Relaxed structures: Cmcm ZrGe2(001) on I4/m Zr5Te4(110)

1 cell of ZrGe2(001) on 1 of Zr5Te4(110), with [100] along [001]; the film is strained by +1.6% and +1.0% in the plane and −0.7% along its normal. The learned potential PET-MAD placed the film on the substrate, for up to three pairs of terminations. DFT then relaxed up to 6 Å on each side of the interface, with the rest of the substrate held and the rest of the film rigid, and the same atoms of each slab alone.

The interface (14 Ge, 8 Te and 17 Zr atoms), relaxed in r2SCAN+rVV10:
39
Lattice="3.8696 0 0 1.9348 7.6397 0 0 0 40.32" pbc="T T F"
Te 3.868 1.68 7.066
Zr 3.867 7.187 7.421
Te 1.934 5.065 7.847
Zr 1.936 2.435 9.15
Zr 1.934 7.628 9.67
Zr 3.872 5.177 10.074
Te 3.87 2.544 11.378
Zr 1.935 0.447 12.088
Te 1.935 5.884 12.166
Te 1.935 1.756 14.717
Zr 1.935 7.193 14.795
Te 3.865 5.109 15.5
Zr 3.865 2.482 16.811
Zr 1.928 0.026 17.28
Zr 1.935 5.176 17.678
Te 1.934 2.573 18.977
Te 3.87 6.004 19.72
Zr 3.87 0.674 20.111
Ge 3.865 3.087 21.889
Ge 1.935 0.332 22.028
Zr 1.941 5.317 21.971
Ge 1.932 3.091 23.68
Ge 3.871 6.053 23.772
Zr 3.871 0.895 23.867
Zr 1.931 5.29 25.649
Ge 1.933 0.135 25.702
Ge 3.867 3.093 25.69
Zr 3.867 0.889 27.556
Ge 1.933 3.08 27.556
Ge 3.868 6.029 27.556
Ge 1.934 0.187 29.425
Ge 3.871 3.07 29.43
Zr 1.932 5.252 29.379
Ge 3.868 6.042 31.212
Zr 3.869 0.854 31.377
Ge 1.938 3.062 31.395
Zr 1.934 5.346 33.008
Ge 3.876 3.156 33.139
Ge 3.873 7.418 33.304

The slab of I4/m Zr5Te4(110) alone (8 Te and 10 Zr atoms), relaxed in r2SCAN+rVV10:
18
Lattice="3.8696 0 0 1.9348 7.6397 0 0 0 25.92" pbc="T T F"
Te 3.868 1.68 6.575
Zr 3.867 7.187 6.93
Te 1.934 5.065 7.356
Zr 1.936 2.435 8.659
Zr 1.934 7.628 9.18
Zr 3.872 5.177 9.583
Te 3.87 2.544 10.887
Zr 1.935 0.447 11.598
Te 1.935 5.884 11.675
Te 1.935 1.756 14.226
Zr 1.935 7.193 14.304
Te 3.865 5.094 15.041
Zr 3.866 2.477 16.346
Zr 1.933 0.009 16.749
Zr 1.927 5.133 17.235
Te 1.93 2.551 18.557
Zr 3.868 0.453 18.986
Te 3.857 5.931 19.325

The strained slab of Cmcm ZrGe2(001) alone (14 Ge and 7 Zr atoms), relaxed in r2SCAN+rVV10:
21
Lattice="3.8696 0 0 1.9348 7.6397 0 0 0 25.6" pbc="T T F"
Ge 3.853 7.445 7.093
Ge 3.873 3.186 7.198
Zr 1.92 5.409 7.338
Ge 1.933 3.089 8.925
Zr 3.873 0.877 8.974
Ge 3.863 6.022 9.141
Ge 1.934 0.189 10.904
Ge 3.873 3.097 10.911
Zr 1.932 5.309 10.969
Zr 3.871 0.918 12.803
Ge 1.937 3.109 12.803
Ge 3.872 6.058 12.803
Zr 1.936 5.281 14.626
Ge 1.938 0.216 14.672
Ge 3.875 3.099 14.676
Ge 3.872 6.071 16.459
Zr 3.873 0.883 16.624
Ge 1.942 3.091 16.642
Zr 1.938 5.375 18.255
Ge 3.88 3.186 18.386
Ge 3.877 7.447 18.551
